Relaxed point defects in Sr12GeAs3N4 (Im-3)

Each is one defect in a periodic cell, named by the atoms that it adds and removes. Nearby atoms may have rearranged, and its site needn't be the most stable one. Unless it was free, the lattice is the bulk crystal's, which may come from another functional.

One N vacancy (As9Ge3N11Sr36), relaxed in r2SCAN:
59
Lattice="0 -10.2033 0 0 0 10.2033 -15.305 15.305 -15.305" pbc="T T T"
N -12.754 12.754 -12.754
Sr -13.081 4.906 -12.473
As -10.592 5.194 -10.277
Ge -10.323 10.134 -10.256
Sr -13.007 12.312 -10.163
Sr -12.98 7.945 -10.012
Sr -10.21 2.908 -8.099
Sr -13.158 5.058 -8.01
Sr -10.152 7.358 -8.04
N -7.7 2.562 -7.677
N -12.754 7.653 -7.653
N -12.754 12.754 -7.653
Sr -8.051 0.001 -7.64
Sr -12.351 10.247 -7.295
Sr -15.298 12.397 -7.206
Sr -12.529 7.36 -5.293
As -5.102 0 -5.102
Sr -8.036 2.658 -5.109
Sr -12.502 2.993 -5.142
Ge -5.102 5.102 -5.102
Sr -7.944 7.556 -5.131
Ge -15.185 5.171 -5.049
As -10.165 5.166 -4.972
As -14.917 10.111 -5.028
As -10.144 10.079 -5.026
Sr -5.075 -2.241 -2.933
Sr -5.108 2.236 -2.944
Sr -12.427 10.399 -2.832
Sr -2.986 -5.104 -2.556
Sr -7.991 0.025 -2.564
Sr -7.21 5.088 -2.574
N -2.552 -7.637 -2.53
N -7.657 2.559 -2.529
N -7.637 7.631 -2.515
Sr -9.993 7.398 -2.285
Sr -10.155 2.898 -2.192
Sr -7.22 -2.434 0.014
Sr -2.976 -2.431 0.006
As -5.102 0 0
Sr -7.227 2.431 -0.006
Sr -2.983 2.434 -0.014
As -5.102 5.102 0
Sr -0.048 -2.898 2.192
Sr -0.21 -7.398 2.285
N -2.567 -7.631 2.515
N -2.547 -2.559 2.529
N -7.652 7.637 2.53
Sr -2.993 -5.088 2.574
Sr -2.212 -0.025 2.564
Sr -7.217 5.104 2.556
Sr -5.096 -2.236 2.944
Sr -5.128 2.241 2.933
As -0.059 -10.079 5.026
As -0.038 -5.166 4.972
Sr -2.26 -7.556 5.131
Sr -2.167 -2.658 5.109
Sr -2.152 -0.001 7.64
N -2.503 -2.562 7.677
Sr -0.051 -7.358 8.04
